Computed properties of Ca2CPNIBr (Pm)

Ca2CPNIBr was derived from Ba2CN2Br2 (C2/m; itself a constructed crystal) by replacing 50% of the N by P in an ordered pattern, then making a 2 + 2 superlattice of Br and I (100) planes (on the ordered crystal's own axes), then replacing Ba by Ca.

Method
The geometry is from r2SCAN (VASP, 520 eV cutoff) under symmetry constraints. Single-point runs followed with the hybrid HSE06 (VASP).

Computing times, on virtual CPUs of a shared Intel Xeon server
Method | k-points | One run
r2SCAN (VASP) | 5×3×2 | not given
r2SCAN (GPAW) | 5×3×2 | 19 min on 8 CPUs
GLLB-SC (GPAW) | 5×3×2 | 6.7 min on 2 CPUs
HLE17 (VASP) | 5×3×2 | not given
DD-r2SCANH (VASP) | 3×2×1 | not given
HSE06 (VASP) | 3×2×1 | not given
One run is the wall time to compute the 14-atom cell from scratch, at fixed geometry with those k-points, plus any analysis of its bands, orbitals and charges, which differs between methods. One run of DD-r2SCANH (VASP) leaves out the run for its permittivity.

An atom moved by 0.8 Å as the cell relaxed, so its bonds may not be those that it was built with. The cell's proportions changed by 27% as it relaxed. Spin-orbit coupling is left out of the properties listed below, though the crystal holds I. The formation energy's elemental references include the Br2 molecule, diamond-cubic C, the I2 molecule and orthorhombic P.

Structure
Monoclinic, Pm (No. 6), with a = 8.516 Å, b = 4.235 Å, c = 10.466 Å, β = 91.4°
C 1a (0.944, 0, 0.0125), 1b (0.991, 1/2, 0.5010)
P 1b (0.065, 1/2, 0.3531), 1a (0.064, 0, 0.8885)
N 1a (0.851, 0, 0.0972), 1b (0.935, 1/2, 0.6047)
I 1b (0.400, 1/2, 0.1292), 1a (0.653, 0, 0.4075)
Br 1a (0.301, 0, 0.6323), 1b (0.630, 1/2, 0.8132)
Ca 1b (0.776, 1/2, 0.1952), 1a (0.824, 0, 0.6903), 1a (0.288, 0, 0.3498), 1b (0.279, 1/2, 0.8255)

Properties
Band gap (eV): r2SCAN gives 2.98, HSE06 gives 3.61
Formation energy (eV/atom): r2SCAN gives −1.279
Volume per atom (Å³): r2SCAN gives 26.96

In r2SCAN the gap is indirect; the conduction edge is mainly Ca d and C p. GLLB-SC in the program GPAW disagrees on the band gap, giving 4.58 eV.

Stability
At 0 K, the machine-learned potential MACE-MPA-0 finds no imaginary vibration in a supercell of 28 atoms.